Relaxed structures: Pm-3m Ni3Ge(100) on Im-3m W(100)

4 cells of Ni3Ge(100) on 5 of W(100), with [001] along [02-1]; the film is strained by +0.2% and +0.2% in the plane and −0.2% along its normal. The learned potential PET-MAD placed the film on the substrate, for up to three pairs of terminations. DFT then relaxed up to 6 Å on each side of the interface, with the rest of the substrate held and the rest of the film rigid, and the same atoms of each slab alone.

The interface (16 Ge, 48 Ni and 40 W atoms), relaxed in r2SCAN+rVV10:
104
Lattice="3.1589 6.3177 0 -6.3177 3.1589 0 0 0 38.4" pbc="T T F"
W -1.573 1.579 6.686
W -4.732 4.738 6.686
W -1.573 4.738 6.686
W 1.586 4.738 6.686
W -1.573 7.897 6.686
W -6.315 3.159 8.081
W -3.156 3.159 8.081
W 0.002 3.159 8.081
W -3.156 6.318 8.081
W 0.002 6.318 8.081
W -1.579 1.58 9.732
W -4.738 4.738 9.732
W -1.579 4.738 9.732
W 1.58 4.738 9.732
W -1.579 7.897 9.732
W 0 0 11.275
W -3.159 3.159 11.275
W 0 3.159 11.275
W -3.159 6.318 11.275
W 0 6.318 11.275
W -1.579 1.579 12.855
W -4.738 4.74 12.87
W -1.581 4.736 12.866
W 1.581 4.739 12.864
W -1.577 7.895 12.869
W 0.001 3.156 14.444
W 0.007 6.314 14.442
W -6.31 3.16 14.456
W -3.162 3.157 14.463
W -3.153 6.318 14.456
W -1.58 1.579 15.994
W -1.592 4.729 16.044
W 1.596 4.728 16.04
W -4.731 4.738 16.071
W -1.57 7.897 16.066
W -0.001 3.198 17.569
W 0 6.25 17.552
W -3.108 6.326 17.625
W -3.126 9.457 17.62
W -3.212 3.197 17.669
Ni -1.683 1.595 18.593
Ni -4.616 4.858 18.945
Ni 1.707 4.487 18.968
Ni -1.624 4.902 18.966
Ni -1.596 7.806 19.004
Ni -0.392 3.016 19.881
Ni 0.448 6.258 19.863
Ni -0.114 0.416 19.962
Ni -3.15 6.183 20.643
Ni -4.442 3.036 21.07
Ni -1.783 1.589 21.233
Ge -2.312 3.914 21.155
Ge 2.255 5.188 21.34
Ge 0.996 2.137 21.359
Ni -0.045 4.641 21.4
Ge -0.981 7.043 21.372
Ni -0.035 0.638 22.878
Ni -0.836 3.005 23.004
Ni 1.554 3.752 23.039
Ni -3.916 4.568 23.012
Ni -1.646 5.424 23.005
Ni 0.768 6.209 23.02
Ni -2.445 7.782 22.988
Ni -3.205 2.236 23.063
Ni -1.614 1.439 24.768
Ge 0.755 2.229 24.768
Ni -4.773 3.018 24.768
Ge -2.404 3.808 24.768
Ni -0.035 4.598 24.768
Ge 2.335 5.388 24.768
Ni -3.193 6.177 24.768
Ge -0.824 6.967 24.768
Ni -0.035 0.649 26.527
Ni -3.193 2.229 26.527
Ni -0.824 3.019 26.527
Ni 1.545 3.808 26.527
Ni -3.983 4.598 26.527
Ni -1.614 5.388 26.527
Ni 0.755 6.177 26.527
Ni -2.404 7.757 26.527
Ni -1.616 1.441 28.279
Ge 0.756 2.23 28.258
Ni -4.774 3.02 28.279
Ge -2.403 3.809 28.258
Ni -0.036 4.599 28.279
Ge 2.335 5.389 28.258
Ni -3.195 6.179 28.279
Ge -0.824 6.968 28.258
Ni -0.035 0.653 30.033
Ni -3.194 2.232 30.033
Ni -0.824 3.022 30.032
Ni 1.545 3.812 30.033
Ni -3.983 4.601 30.032
Ni -1.614 5.391 30.033
Ni 0.755 6.18 30.032
Ni -2.404 7.76 30.032
Ni -1.613 1.441 31.744
Ge 0.756 2.232 31.735
Ni -4.772 3.02 31.744
Ge -2.402 3.812 31.735
Ni -0.034 4.6 31.744
Ge 2.336 5.391 31.735
Ni -3.192 6.179 31.744
Ge -0.823 6.971 31.735

The strained slab of Pm-3m Ni3Ge(100) alone (16 Ge and 48 Ni atoms), relaxed in r2SCAN+rVV10:
64
Lattice="3.1589 6.3177 0 -6.3177 3.1589 0 0 0 25.6" pbc="T T F"
Ni -0.015 0.635 6.717
Ni -3.173 2.215 6.717
Ni -0.804 3.005 6.717
Ni 1.565 3.794 6.717
Ni -3.963 4.584 6.717
Ni -1.594 5.374 6.717
Ni 0.775 6.163 6.717
Ni -2.384 7.743 6.717
Ni -1.594 1.425 8.395
Ge 0.775 2.215 8.369
Ni -4.753 3.005 8.395
Ge -2.384 3.794 8.369
Ni -0.015 4.584 8.395
Ge 2.355 5.374 8.369
Ni -3.173 6.163 8.395
Ge -0.804 6.953 8.369
Ni -0.015 0.635 10.132
Ni -3.173 2.215 10.132
Ni -0.804 3.004 10.132
Ni 1.565 3.794 10.132
Ni -3.963 4.584 10.132
Ni -1.594 5.373 10.132
Ni 0.775 6.163 10.132
Ni -2.384 7.743 10.132
Ni -1.594 1.425 11.891
Ge 0.775 2.214 11.891
Ni -4.752 3.004 11.891
Ge -2.383 3.794 11.891
Ni -0.014 4.583 11.891
Ge 2.355 5.373 11.891
Ni -3.173 6.163 11.891
Ge -0.804 6.953 11.891
Ni -0.014 0.635 13.65
Ni -3.173 2.214 13.65
Ni -0.804 3.004 13.65
Ni 1.565 3.794 13.65
Ni -3.963 4.583 13.65
Ni -1.594 5.373 13.65
Ni 0.776 6.163 13.65
Ni -2.383 7.742 13.65
Ni -1.595 1.426 15.401
Ge 0.776 2.215 15.38
Ni -4.754 3.005 15.401
Ge -2.383 3.795 15.38
Ni -0.016 4.585 15.401
Ge 2.356 5.374 15.38
Ni -3.175 6.164 15.401
Ge -0.803 6.954 15.38
Ni -0.014 0.639 17.155
Ni -3.173 2.218 17.155
Ni -0.804 3.007 17.154
Ni 1.565 3.797 17.155
Ni -3.963 4.587 17.154
Ni -1.594 5.377 17.155
Ni 0.776 6.166 17.154
Ni -2.383 7.745 17.154
Ni -1.593 1.426 18.866
Ge 0.777 2.218 18.858
Ni -4.751 3.006 18.866
Ge -2.382 3.797 18.858
Ni -0.013 4.585 18.866
Ge 2.356 5.377 18.858
Ni -3.172 6.165 18.866
Ge -0.802 6.956 18.858
